Relaxed point defects in HgW7N28Si14 (P-6)

Each is one defect in a periodic cell, named by the atoms that it adds and removes. Nearby atoms may have rearranged, and its site needn't be the most stable one. Unless it was free, the lattice is the bulk crystal's, which may come from another functional.

W in place of one N atom (Hg3N83Si42W22, charge -2, atomic moments summing to 0.8 μB), loosely relaxed in r2SCAN+rVV10:
150
Lattice="0 0 13.0496 11.4785 6.6271 0 0 13.2543 0" pbc="T T T"
W 1.643 4.734 0.019
W 10.934 9.477 0.002
W 5.462 11.364 0.002
W 2.739 12.319 0.022
W 7.104 16.1 0.02
W 2.196 1.902 0.054
W 4.373 3.784 0.054
W 4.916 14.212 0.054
N 4.93 5.387 1.248
N 2.174 6.339 1.229
N 9.848 6.315 1.24
N 7.113 7.264 1.246
N 4.37 8.204 1.238
N 1.636 9.152 1.223
N 9.291 9.16 1.249
N 6.559 10.099 1.248
N 3.82 11.019 1.236
N 11.457 11.072 1.238
N 1.084 11.971 1.23
N 8.743 12.003 1.242
N 10.935 13.897 1.225
N 8.229 14.84 1.233
N 10.394 16.727 1.224
N 7.684 17.687 1.234
N 0.534 1.582 1.258
N 2.732 3.479 1.325
N 6.022 12.931 1.26
N 3.284 13.898 1.328
N 5.471 15.783 1.325
Si 0.556 1.584 3.009
Si 7.681 4.444 2.97
Si 4.929 5.369 2.994
Si 2.187 6.343 2.963
Si 9.855 6.325 2.98
Si 7.114 7.262 2.987
Si 4.376 8.193 2.978
Si 1.637 9.16 2.96
Si 9.293 9.16 2.99
Si 6.555 10.099 2.99
Si 3.827 11.014 2.971
Si 11.443 11.067 2.972
Si 1.075 11.976 2.964
Si 8.728 12.004 2.982
Si 5.997 12.943 3.01
Si 10.943 13.89 2.961
Si 8.233 14.827 2.966
Si 10.384 16.725 2.961
Si 2.728 3.464 3.167
Si 3.297 13.936 3.179
Si 5.463 15.765 3.168
N 6.09 4.191 3.449
N 3.285 5.167 3.446
N 0.975 3.19 3.463
N 0.545 6.015 3.457
N 8.228 6.019 3.472
N 5.48 6.961 3.476
N 2.725 7.92 3.461
N 10.372 7.897 3.48
N 0.001 8.84 3.452
N 7.654 8.841 3.479
N 4.922 9.754 3.472
N 2.176 10.718 3.455
N 9.807 10.749 3.474
N 7.108 11.665 3.481
N 4.394 12.518 3.46
N 1.551 13.51 3.454
N 9.325 13.567 3.462
N 6.669 14.463 3.461
N 8.762 16.413 3.456
N 10.915 18.285 3.461
W 3.835 2.246 4.774
Hg 3.055 13.409 6.53
Hg 2.249 3.574 6.658
Hg 5.903 15.38 6.651
N 0.549 5.997 9.546
N 2.736 7.887 9.546
N 0.002 8.84 9.532
N 2.19 10.737 9.548
N 9.288 13.576 9.548
N 8.745 16.414 9.547
N 10.939 18.312 9.547
N 3.828 2.214 9.614
N 1.097 3.162 9.592
N 6.012 4.1 9.579
N 3.283 5.046 9.579
N 8.203 5.998 9.556
N 5.469 6.939 9.56
N 10.393 7.899 9.562
N 7.654 8.841 9.556
N 4.918 9.787 9.556
N 9.839 10.738 9.557
N 7.099 11.684 9.563
N 4.372 12.632 9.59
N 1.645 13.581 9.589
N 6.556 14.522 9.593
Si 1.643 9.155 10.038
Si 10.933 13.89 10.039
Si 10.389 16.732 10.039
Si 0.55 1.584 10.088
Si 2.737 3.474 10.108
Si -0.001 4.425 10.071
Si 7.654 4.421 10.064
Si 4.922 5.364 10.079
Si 2.188 6.312 10.06
Si 9.844 6.319 10.055
Si 7.109 7.261 10.059
Si 4.375 8.205 10.053
Si 9.294 9.159 10.061
Si 6.558 10.103 10.061
Si 3.826 11.05 10.067
Si 1.099 11.999 10.063
Si 8.742 11.999 10.057
Si 6.01 12.943 10.088
Si 3.282 13.893 10.107
Si 8.201 14.839 10.067
Si 5.464 15.784 10.109
N 0.56 1.589 11.811
N 2.74 3.472 11.834
N 0.004 4.424 11.794
N 7.654 4.418 11.789
N 4.92 5.356 11.804
N 2.187 6.305 11.784
N 9.847 6.323 11.781
N 7.11 7.262 11.785
N 4.378 8.203 11.778
N 1.644 9.154 11.763
N 9.295 9.159 11.788
N 6.558 10.104 11.787
N 3.825 11.055 11.792
N 1.106 12.002 11.787
N 8.738 11.999 11.782
N 6.004 12.951 11.811
N 3.284 13.899 11.835
N 10.93 13.889 11.763
N 8.193 14.842 11.789
N 5.462 15.783 11.835
N 10.389 16.733 11.763
W 0.009 0.005 13.046
W 6.566 5.683 13.046
W 3.826 6.627 13.04
W 1.09 7.578 13.019
W 8.75 7.58 13.042
W 6.015 8.522 13.041
W 3.279 9.465 13.028
W 0.551 10.415 13.02
W 8.198 10.42 13.044
W 10.381 12.318 13.031
W 7.65 13.264 13.047
W 9.845 15.156 13.022
W 9.302 17.994 13.028

Si in place of one Hg atom (Hg2N84Si43W21, charge -2), loosely relaxed in r2SCAN+rVV10:
150
Lattice="0 0 13.0496 11.4785 6.6271 0 0 13.2543 0" pbc="T T T"
N 2.734 3.477 1.24
N 0.002 4.422 1.241
N 7.651 4.423 1.24
N 4.921 5.37 1.238
N 2.187 6.318 1.24
N 9.849 6.31 1.248
N 7.106 7.266 1.237
N 4.374 8.213 1.237
N 9.292 9.159 1.238
N 6.56 10.105 1.237
N 3.814 11.055 1.246
N 1.092 11.997 1.162
N 8.747 11.996 1.236
N 6.012 12.943 1.238
N 3.27 13.883 1.246
N 10.933 13.888 1.237
N 8.199 14.835 1.235
N 5.468 15.784 1.238
N 10.391 16.741 1.248
N 0.561 1.566 1.255
N 1.645 9.18 1.253
Si 0.567 1.529 3
Si 2.729 3.466 2.977
Si 0.006 4.413 2.976
Si 7.658 4.424 2.977
Si 4.918 5.37 2.973
Si 2.185 6.327 2.973
Si 9.858 6.311 2.991
Si 7.107 7.263 2.972
Si 4.365 8.221 2.973
Si 1.636 9.215 2.997
Si 9.3 9.15 2.973
Si 6.553 10.102 2.969
Si 3.784 11.062 2.981
Si 8.748 11.995 2.968
Si 6.002 12.941 2.971
Si 3.246 13.865 2.982
Si 10.941 13.897 2.971
Si 8.199 14.84 2.968
Si 5.459 15.782 2.971
Si 10.4 16.741 2.991
N 3.828 2.209 3.461
N 1.093 3.153 3.465
N 6.01 4.107 3.468
N 3.277 5.054 3.461
N 0.547 5.998 3.467
N 8.189 6.006 3.459
N 5.462 6.951 3.46
N 2.727 7.903 3.457
N 10.385 7.9 3.456
N 0.001 8.835 3.457
N 7.652 8.844 3.464
N 4.918 9.794 3.46
N 9.839 10.735 3.467
N 7.106 11.681 3.458
N 4.375 12.628 3.476
N 9.294 13.573 3.455
N 6.557 14.519 3.459
N 8.738 16.406 3.459
N 10.87 18.295 3.548
N 2.21 10.735 3.574
N 1.664 13.585 3.573
Si 1.08 11.994 4.277
Si 11.077 18.329 5.918
Hg 3.838 6.619 6.497
Hg 7.765 13.252 6.498
N 3.829 2.217 9.547
N 1.096 3.163 9.549
N 6.013 4.109 9.548
N 7.655 8.842 9.55
N 4.923 9.787 9.546
N 2.193 10.732 9.533
N 9.841 10.736 9.55
N 4.376 12.629 9.547
N 1.645 13.582 9.533
N 8.744 16.414 9.55
N 10.93 18.309 9.542
N 3.281 5.055 9.557
N 0.549 6.001 9.551
N 8.198 6.002 9.55
N 5.469 6.949 9.556
N 2.735 7.895 9.556
N 10.388 7.897 9.555
N 0.003 8.84 9.555
N 7.108 11.681 9.556
N 9.296 13.575 9.559
N 6.56 14.523 9.555
Si 0.549 1.581 10.049
Si 0.003 4.423 10.05
Si 7.656 4.425 10.046
Si 9.842 6.316 10.045
Si 7.111 7.263 10.05
Si 9.297 9.155 10.049
Si 6.56 10.102 10.05
Si 3.826 11.051 10.049
Si 1.095 11.998 10.017
Si 3.28 13.891 10.05
Si 5.466 15.786 10.05
Si 10.388 16.733 10.043
Si 2.734 3.475 10.052
Si 4.922 5.371 10.051
Si 2.187 6.319 10.053
Si 4.374 8.212 10.051
Si 1.64 9.161 10.05
Si 8.749 11.997 10.051
Si 6.012 12.944 10.051
Si 10.937 13.894 10.052
Si 8.202 14.841 10.051
N 1.095 11.998 11.737
N 0.553 1.583 11.778
N 2.734 3.476 11.781
N 0.003 4.42 11.78
N 7.652 4.424 11.777
N 4.921 5.371 11.781
N 2.187 6.32 11.782
N 9.84 6.315 11.777
N 7.109 7.264 11.779
N 4.374 8.212 11.78
N 1.644 9.161 11.779
N 9.295 9.158 11.78
N 6.559 10.104 11.778
N 3.826 11.05 11.776
N 8.748 11.996 11.779
N 6.013 12.945 11.779
N 3.28 13.892 11.776
N 10.936 13.89 11.782
N 8.201 14.837 11.78
N 5.466 15.784 11.779
N 10.385 16.733 11.776
W 2.188 1.891 13.037
W 4.373 3.789 13.035
W 1.64 4.739 13.036
W 6.563 5.686 13.035
W 3.827 6.635 13.036
W 1.094 7.588 13.04
W 8.752 7.577 13.036
W 6.014 8.528 13.034
W 3.277 9.481 13.037
W 10.936 9.464 13.039
W 0.558 10.449 13.033
W 8.2 10.417 13.033
W 5.461 11.367 13.035
W 2.701 12.308 13.03
W 10.39 12.31 13.035
W 0.023 13.237 13.033
W 7.652 13.259 13.034
W 4.915 14.204 13.036
W 9.845 15.158 13.036
W 7.109 16.1 13.034
W 9.296 17.993 13.036

Si in place of one Hg atom (Hg2N84Si43W21, charge +1, atomic moments summing to 0.4 μB), loosely relaxed in r2SCAN+rVV10:
150
Lattice="0 0 13.0496 11.4785 6.6271 0 0 13.2543 0" pbc="T T T"
W 0.004 0.012 0.005
W 0.552 10.424 0.001
W 9.295 17.998 -0.001
N 2.738 3.479 1.245
N 0.003 4.429 1.245
N 7.657 4.426 1.248
N 4.925 5.374 1.244
N 2.19 6.32 1.245
N 7.114 7.268 1.245
N 4.378 8.215 1.245
N 1.642 9.162 1.249
N 9.296 9.161 1.247
N 6.565 10.108 1.243
N 3.831 11.056 1.247
N 8.751 12.002 1.24
N 6.018 12.949 1.241
N 3.284 13.893 1.247
N 10.936 13.898 1.242
N 8.206 14.843 1.24
N 5.469 15.787 1.243
N 10.389 16.734 1.247
N 0.551 1.587 1.252
N 9.843 6.321 1.253
N 1.098 12.002 1.254
Si 0.55 1.588 2.99
Si 2.737 3.479 2.982
Si 0.004 4.428 2.984
Si 7.655 4.426 2.986
Si 4.924 5.373 2.981
Si 2.19 6.32 2.981
Si 9.841 6.321 2.991
Si 7.111 7.267 2.984
Si 4.377 8.214 2.982
Si 1.644 9.161 2.986
Si 9.295 9.162 2.987
Si 6.563 10.106 2.981
Si 3.832 11.054 2.987
Si 1.099 12 2.991
Si 8.75 12 2.978
Si 6.016 12.947 2.978
Si 3.285 13.894 2.987
Si 10.937 13.894 2.981
Si 8.203 14.841 2.978
Si 5.469 15.789 2.981
Si 10.388 16.732 2.985
N 3.83 2.218 3.473
N 1.097 3.166 3.475
N 6.016 4.111 3.474
N 3.283 5.057 3.466
N 0.55 6.006 3.472
N 8.202 6.004 3.478
N 5.471 6.951 3.465
N 2.736 7.899 3.467
N 10.389 7.898 3.481
N 0.003 8.845 3.477
N 7.656 8.844 3.474
N 4.924 9.791 3.474
N 2.191 10.738 3.479
N 9.842 10.74 3.473
N 7.11 11.684 3.462
N 4.378 12.632 3.474
N 1.644 13.579 3.481
N 9.297 13.579 3.463
N 6.563 14.526 3.462
N 8.749 16.418 3.476
N 10.935 18.311 3.484
Hg 3.829 6.635 6.511
Hg 7.659 13.262 6.505
Si 11.119 18.651 7.536
N 0.008 8.848 9.547
N 1.63 13.571 9.542
N 8.751 16.424 9.545
N 10.946 18.333 9.469
N 3.829 2.219 9.553
N 1.097 3.161 9.561
N 6.017 4.114 9.557
N 3.283 5.056 9.566
N 0.554 6.003 9.554
N 8.2 6.006 9.562
N 5.47 6.952 9.565
N 2.736 7.899 9.566
N 10.393 7.895 9.552
N 7.656 8.846 9.554
N 4.925 9.79 9.556
N 2.195 10.735 9.57
N 9.844 10.741 9.552
N 7.111 11.685 9.561
N 4.378 12.631 9.552
N 9.299 13.582 9.558
N 6.561 14.529 9.559
Si 9.289 9.175 10.049
Si 8.75 12.003 10.05
Si 3.298 13.898 10.046
Si 10.939 13.884 10.05
Si 8.198 14.835 10.049
Si 0.551 1.598 10.072
Si 2.739 3.481 10.055
Si 0.004 4.429 10.052
Si 7.647 4.427 10.059
Si 4.922 5.374 10.055
Si 2.192 6.318 10.055
Si 9.799 6.362 10.093
Si 7.1 7.276 10.056
Si 4.378 8.215 10.055
Si 1.651 9.153 10.064
Si 6.563 10.109 10.051
Si 3.846 11.053 10.055
Si 1.158 12 10.103
Si 6.02 12.948 10.05
Si 5.469 15.79 10.052
Si 10.374 16.686 10.069
N 0.551 1.582 11.792
N 2.737 3.478 11.788
N 0.004 4.426 11.785
N 7.66 4.427 11.788
N 4.924 5.375 11.788
N 2.19 6.32 11.788
N 9.856 6.308 11.791
N 7.114 7.267 11.788
N 4.377 8.216 11.788
N 1.641 9.163 11.792
N 9.301 9.159 11.782
N 6.564 10.107 11.785
N 3.831 11.055 11.787
N 1.081 12 11.796
N 8.752 12.001 11.783
N 6.016 12.948 11.784
N 3.276 13.893 11.779
N 10.941 13.899 11.782
N 8.204 14.847 11.781
N 5.468 15.789 11.785
N 10.4 16.763 11.775
W 2.191 1.902 13.044
W 4.378 3.797 13.041
W 1.644 4.741 13.041
W 6.564 5.688 13.042
W 3.83 6.637 13.041
W 1.1 7.582 13.042
W 8.751 7.586 13.044
W 6.018 8.53 13.041
W 3.284 9.476 13.043
W 10.936 9.477 13.044
W 8.204 10.422 13.039
W 5.471 11.37 13.04
W 2.74 12.318 13.044
W 10.39 12.319 13.038
W 7.658 13.264 13.036
W 4.922 14.209 13.038
W 9.843 15.157 13.035
W 7.108 16.104 13.04

Si in place of one Hg atom (Hg2N84Si43W21, charge -1, atomic moments summing to 0.3 μB), loosely relaxed in r2SCAN+rVV10:
150
Lattice="0 0 13.0496 11.4785 6.6271 0 0 13.2543 0" pbc="T T T"
N 2.734 3.478 1.242
N 0.002 4.424 1.245
N 7.652 4.423 1.24
N 4.92 5.37 1.241
N 2.187 6.318 1.242
N 9.853 6.302 1.246
N 7.107 7.263 1.241
N 4.376 8.211 1.24
N 1.643 9.18 1.25
N 9.296 9.155 1.245
N 6.561 10.103 1.24
N 3.814 11.051 1.246
N 1.091 11.997 1.176
N 8.748 11.996 1.242
N 6.012 12.943 1.242
N 3.268 13.885 1.246
N 10.936 13.893 1.244
N 8.199 14.838 1.239
N 5.466 15.784 1.24
N 10.393 16.749 1.245
N 0.559 1.565 1.251
Si 0.56 1.548 2.983
Si 2.73 3.47 2.977
Si 0.004 4.417 2.978
Si 7.651 4.423 2.975
Si 4.917 5.37 2.974
Si 2.185 6.324 2.974
Si 9.838 6.319 2.966
Si 7.103 7.264 2.974
Si 4.368 8.217 2.974
Si 1.637 9.195 2.981
Si 9.297 9.152 2.979
Si 6.557 10.101 2.973
Si 3.807 11.058 2.974
Si 8.748 11.995 2.974
Si 6.007 12.941 2.975
Si 3.265 13.875 2.974
Si 10.938 13.894 2.977
Si 8.196 14.835 2.971
Si 5.461 15.783 2.973
Si 10.385 16.727 2.966
N 3.827 2.211 3.464
N 1.091 3.153 3.467
N 6.01 4.107 3.471
N 3.276 5.054 3.464
N 0.547 6 3.473
N 8.191 6.004 3.464
N 5.462 6.95 3.464
N 2.727 7.902 3.457
N 10.388 7.888 3.472
N 0 8.846 3.472
N 7.654 8.841 3.471
N 4.92 9.791 3.464
N 9.84 10.733 3.473
N 7.107 11.68 3.464
N 4.373 12.627 3.478
N 9.294 13.575 3.463
N 6.556 14.52 3.464
N 8.739 16.408 3.463
N 2.219 10.722 3.563
N 1.665 13.599 3.563
N 10.86 18.293 3.582
Si 1.13 12.004 4.109
Si 11.076 18.332 5.775
Hg 3.832 6.623 6.506
Hg 7.737 13.251 6.51
N 6.012 4.108 9.55
N 2.192 10.732 9.536
N 1.643 13.581 9.536
N 10.931 18.308 9.54
N 3.827 2.216 9.55
N 1.094 3.163 9.552
N 3.28 5.055 9.559
N 0.549 6.002 9.554
N 8.199 6.001 9.55
N 5.469 6.948 9.559
N 2.735 7.896 9.558
N 10.387 7.896 9.554
N 0.002 8.841 9.553
N 7.655 8.842 9.554
N 4.923 9.787 9.55
N 9.84 10.736 9.554
N 7.108 11.681 9.561
N 4.375 12.629 9.551
N 9.295 13.575 9.563
N 6.559 14.523 9.559
N 8.745 16.414 9.551
Si 7.654 4.424 10.045
Si 9.841 6.316 10.048
Si 1.096 11.998 10.023
Si 5.465 15.786 10.05
Si 10.387 16.732 10.048
Si 0.549 1.583 10.052
Si 2.733 3.476 10.051
Si 0.002 4.424 10.051
Si 4.921 5.37 10.051
Si 2.187 6.319 10.053
Si 7.11 7.263 10.05
Si 4.375 8.212 10.052
Si 1.641 9.161 10.053
Si 9.295 9.156 10.051
Si 6.56 10.102 10.052
Si 3.827 11.05 10.051
Si 8.748 11.997 10.054
Si 6.012 12.944 10.053
Si 3.28 13.891 10.051
Si 10.936 13.894 10.053
Si 8.2 14.839 10.052
N 1.097 11.998 11.745
N 0.552 1.583 11.782
N 2.734 3.478 11.782
N 0.002 4.423 11.783
N 7.65 4.423 11.778
N 4.92 5.37 11.782
N 2.186 6.32 11.784
N 9.84 6.315 11.779
N 7.11 7.263 11.782
N 4.376 8.21 11.782
N 1.644 9.161 11.782
N 9.296 9.157 11.783
N 6.56 10.104 11.783
N 3.826 11.048 11.78
N 8.748 11.996 11.785
N 6.014 12.944 11.783
N 3.278 13.893 11.78
N 10.936 13.892 11.785
N 8.201 14.838 11.784
N 5.464 15.783 11.781
N 10.385 16.733 11.779
W 2.188 1.898 13.037
W 4.373 3.791 13.037
W 1.641 4.738 13.038
W 6.56 5.685 13.036
W 3.827 6.634 13.037
W 1.094 7.586 13.041
W 8.751 7.579 13.039
W 6.016 8.525 13.037
W 3.28 9.475 13.036
W 10.937 9.468 13.042
W 0.556 10.45 13.032
W 8.201 10.416 13.039
W 5.462 11.368 13.039
W 2.707 12.307 13.035
W 10.388 12.313 13.04
W 0.021 13.236 13.032
W 7.653 13.259 13.038
W 4.916 14.202 13.039
W 9.844 15.155 13.04
W 7.104 16.1 13.036
W 9.293 17.993 13.031

Si in place of one W atom (Hg3N84Si43W20, charge +1, atomic moments summing to 0.9 μB), loosely relaxed in r2SCAN+rVV10:
150
Lattice="0 0 13.0496 11.4785 6.6271 0 0 13.2543 0" pbc="T T T"
W 4.376 3.807 -0.001
W 6.562 5.683 -0.001
W 3.824 6.629 -0.001
W 1.094 7.575 -0.001
W 8.746 7.574 -0.001
W 7.114 16.12 -0.001
W 9.297 17.988 -0.001
N 0.544 1.579 1.249
N 2.733 3.468 1.247
N 4.92 5.366 1.249
N 3.835 11.045 1.246
N 1.088 11.989 1.25
N 8.75 11.991 1.25
N 5.95 13.009 1.18
N 3.357 13.892 1.184
N 8.198 14.825 1.245
N 5.448 15.707 1.185
N 0 4.417 1.255
N 7.655 4.423 1.252
N 2.187 6.313 1.252
N 9.836 6.312 1.252
N 7.109 7.259 1.254
N 4.373 8.204 1.252
N 1.637 9.151 1.254
N 9.291 9.153 1.252
N 6.559 10.093 1.25
N 10.935 13.885 1.253
N 10.386 16.726 1.255
Si 6.001 12.951 2.927
Si 3.296 13.886 2.932
Si 5.462 15.765 2.933
Si 0.549 1.579 2.986
Si 2.733 3.467 2.989
Si 4.918 5.36 2.986
Si 2.185 6.31 2.99
Si 9.838 6.311 2.991
Si 7.107 7.258 2.992
Si 4.372 8.202 2.99
Si 1.639 9.151 2.992
Si 9.291 9.154 2.991
Si 6.556 10.098 2.989
Si 3.828 11.046 2.991
Si 11.477 11.046 2.994
Si 1.097 11.991 2.988
Si 8.744 11.994 2.989
Si 10.935 13.886 2.991
Si 8.197 14.832 2.988
Si 10.387 16.724 2.993
Si 7.653 17.67 2.991
N 6.007 4.086 3.444
N 7.092 11.689 3.432
N 1.658 13.573 3.435
N 6.556 14.516 3.448
N 3.829 15.459 3.449
N 1.093 3.155 3.479
N 3.278 5.045 3.47
N 0.547 5.996 3.482
N 8.198 5.994 3.483
N 5.467 6.938 3.472
N 2.732 7.889 3.474
N 10.387 7.89 3.472
N 0.001 8.836 3.483
N 7.651 8.838 3.481
N 4.918 9.78 3.478
N 2.188 10.73 3.476
N 9.835 10.732 3.481
N 4.375 12.625 3.454
N 9.293 13.571 3.47
N 8.746 16.408 3.477
N 10.935 18.304 3.475
Hg 3.832 6.628 6.524
Hg 7.653 13.232 6.523
Hg 0.079 13.266 6.524
N 1.093 3.156 9.568
N 6.007 4.086 9.604
N 3.278 5.046 9.578
N 0.547 5.996 9.565
N 8.199 5.994 9.564
N 5.467 6.938 9.575
N 2.732 7.889 9.572
N 10.387 7.891 9.574
N 0.001 8.837 9.564
N 7.651 8.839 9.566
N 4.918 9.781 9.568
N 2.188 10.73 9.571
N 9.835 10.733 9.565
N 7.093 11.689 9.613
N 4.375 12.625 9.592
N 1.659 13.573 9.611
N 9.293 13.572 9.577
N 6.556 14.516 9.599
N 3.829 15.459 9.598
N 8.746 16.409 9.57
N 10.935 18.304 9.572
Si 0.549 1.58 10.06
Si 2.733 3.468 10.058
Si 4.918 5.361 10.061
Si 2.185 6.311 10.057
Si 9.839 6.311 10.056
Si 7.107 7.258 10.055
Si 4.372 8.203 10.057
Si 1.639 9.152 10.055
Si 9.291 9.154 10.056
Si 6.556 10.098 10.057
Si 3.828 11.046 10.056
Si 11.477 11.047 10.053
Si 1.097 11.991 10.059
Si 8.744 11.995 10.058
Si 6.001 12.951 10.119
Si 3.296 13.886 10.115
Si 10.935 13.887 10.056
Si 8.197 14.832 10.059
Si 5.463 15.766 10.114
Si 10.387 16.725 10.054
Si 7.653 17.67 10.056
N 0.544 1.579 11.798
N 2.733 3.468 11.8
N 0 4.417 11.792
N 7.655 4.423 11.795
N 4.92 5.366 11.799
N 2.187 6.313 11.795
N 9.836 6.312 11.795
N 7.11 7.259 11.793
N 4.373 8.204 11.795
N 1.637 9.151 11.793
N 9.291 9.153 11.795
N 6.559 10.093 11.796
N 3.835 11.045 11.8
N 1.088 11.989 11.797
N 8.75 11.991 11.797
N 10.935 13.885 11.794
N 8.197 14.825 11.802
N 10.386 16.726 11.793
N 5.95 13.009 11.866
N 3.358 13.892 11.863
N 5.448 15.707 11.863
W 2.165 1.893 13.048
W 1.639 4.733 13.048
W 11.476 6.627 13.048
W 6.014 8.514 13.048
W 3.277 9.465 13.048
W 10.928 9.472 13.048
W 0.544 10.407 13.048
W 8.198 10.414 13.048
W 5.477 11.333 13.048
W 2.706 12.301 13.048
W 10.391 12.306 13.048
W 7.677 13.239 13.048
Si 4.92 14.197 13.046
W 9.842 15.149 13.048

Si in place of one N atom (Hg3N83Si43W21, charge +1, atomic moments summing to 1.5 μB), loosely relaxed in r2SCAN+rVV10:
150
Lattice="0 0 13.0496 11.4785 6.6271 0 0 13.2543 0" pbc="T T T"
W 2.194 1.9 0.008
N 7.648 4.416 1.247
N 4.921 5.367 1.247
N 2.189 6.315 1.248
N 9.806 6.281 1.22
N 7.109 7.257 1.239
N 4.378 8.204 1.245
N 1.647 9.146 1.247
N 9.267 9.162 1.221
N 6.56 10.094 1.245
N 3.83 11.04 1.249
N 1.109 11.945 1.243
N 8.745 11.992 1.246
N 6.012 12.935 1.248
N 3.28 13.878 1.248
N 10.935 13.893 1.247
N 8.198 14.833 1.246
N 10.383 16.724 1.244
N 2.73 3.478 1.257
N 0.003 4.455 1.255
N 5.461 15.779 1.254
Si 0.38 1.504 1.734
Si 9.855 6.278 2.927
Si 9.297 9.19 2.928
Si 2.75 3.472 2.979
Si 0.002 4.428 2.978
Si 4.929 5.369 2.981
Si 2.194 6.318 2.982
Si 7.12 7.261 2.97
Si 4.383 8.208 2.979
Si 1.648 9.155 2.981
Si 6.569 10.098 2.979
Si 3.836 11.045 2.983
Si 1.093 11.983 2.962
Si 8.746 12.004 2.978
Si 6.015 12.941 2.982
Si 3.298 13.902 2.967
Si 10.941 13.888 2.981
Si 8.204 14.835 2.98
Si 5.479 15.786 2.988
Si 10.389 16.715 2.978
Si 7.662 17.675 2.983
N 10.544 7.92 3.294
N 1.604 13.629 3.439
N 3.829 2.212 3.493
N 1.092 3.125 3.498
N 6.022 4.11 3.483
N 3.285 5.049 3.474
N 0.556 5.996 3.485
N 8.228 6.01 3.475
N 5.483 6.947 3.469
N 2.743 7.895 3.472
N 0.01 8.838 3.479
N 7.686 8.833 3.472
N 4.931 9.783 3.479
N 2.193 10.74 3.483
N 9.848 10.731 3.481
N 7.11 11.676 3.472
N 4.369 12.63 3.48
N 9.301 13.573 3.471
N 6.563 14.519 3.474
N 8.752 16.413 3.48
N 10.942 18.308 3.476
Si 0.591 1.599 4.308
Hg 3.818 6.621 6.521
Hg 7.659 13.249 6.524
Hg 0.532 1.55 6.9
N 0.546 5.999 9.549
N 8.192 5.99 9.544
N 7.648 8.833 9.547
N 2.188 10.723 9.544
N 3.818 2.205 9.562
N 1.088 3.154 9.572
N 6.004 4.098 9.556
N 3.275 5.044 9.565
N 5.463 6.938 9.561
N 2.733 7.885 9.561
N 10.382 7.886 9.564
N 0 8.836 9.552
N 4.917 9.779 9.554
N 9.837 10.728 9.556
N 7.103 11.674 9.565
N 4.371 12.621 9.558
N 1.637 13.566 9.572
N 9.291 13.571 9.564
N 6.554 14.516 9.568
N 8.741 16.407 9.553
N 10.931 18.302 9.554
Si 7.645 4.413 10.041
Si 7.103 7.255 10.041
Si 4.372 8.202 10.049
Si 1.64 9.148 10.043
Si 6.555 10.095 10.045
Si 3.826 11.04 10.046
Si 10.932 13.888 10.047
Si 10.382 16.721 10.043
Si 0.542 1.574 10.089
Si 2.733 3.471 10.062
Si 4.916 5.361 10.051
Si 2.184 6.311 10.051
Si 9.828 6.302 10.051
Si 9.282 9.153 10.053
Si 11.475 11.055 10.051
Si 1.095 11.977 10.051
Si 8.743 11.993 10.05
Si 6.01 12.936 10.054
Si 3.282 13.88 10.063
Si 8.196 14.832 10.053
Si 5.46 15.777 10.054
N 0.54 1.574 11.815
N 2.73 3.475 11.793
N 7.64 4.41 11.78
N 0.015 4.453 11.78
N 4.915 5.361 11.789
N 2.188 6.311 11.788
N 9.807 6.308 11.776
N 7.101 7.255 11.78
N 4.374 8.203 11.785
N 1.646 9.143 11.781
N 9.275 9.142 11.78
N 6.554 10.097 11.782
N 3.829 11.041 11.785
N 1.125 11.959 11.778
N 8.744 11.996 11.786
N 6.009 12.938 11.791
N 3.277 13.878 11.793
N 10.934 13.891 11.785
N 8.195 14.832 11.79
N 5.457 15.776 11.792
N 10.383 16.719 11.78
W 4.371 3.788 13.048
W 1.636 4.744 13.045
W 6.555 5.677 13.038
W 3.829 6.628 13.041
W 1.095 7.575 13.04
W 8.733 7.567 13.023
W 6.011 8.518 13.037
W 3.284 9.462 13.04
W 10.925 9.513 13.043
W 0.551 10.39 13.035
W 8.189 10.417 13.031
W 5.466 11.357 13.041
W 2.734 12.29 13.04
W 10.385 12.322 13.04
W 7.65 13.255 13.042
W 4.918 14.198 13.046
W 9.838 15.148 13.04
W 7.099 16.091 13.043
W 9.276 17.972 13.027
W 11.477 19.827 13.04
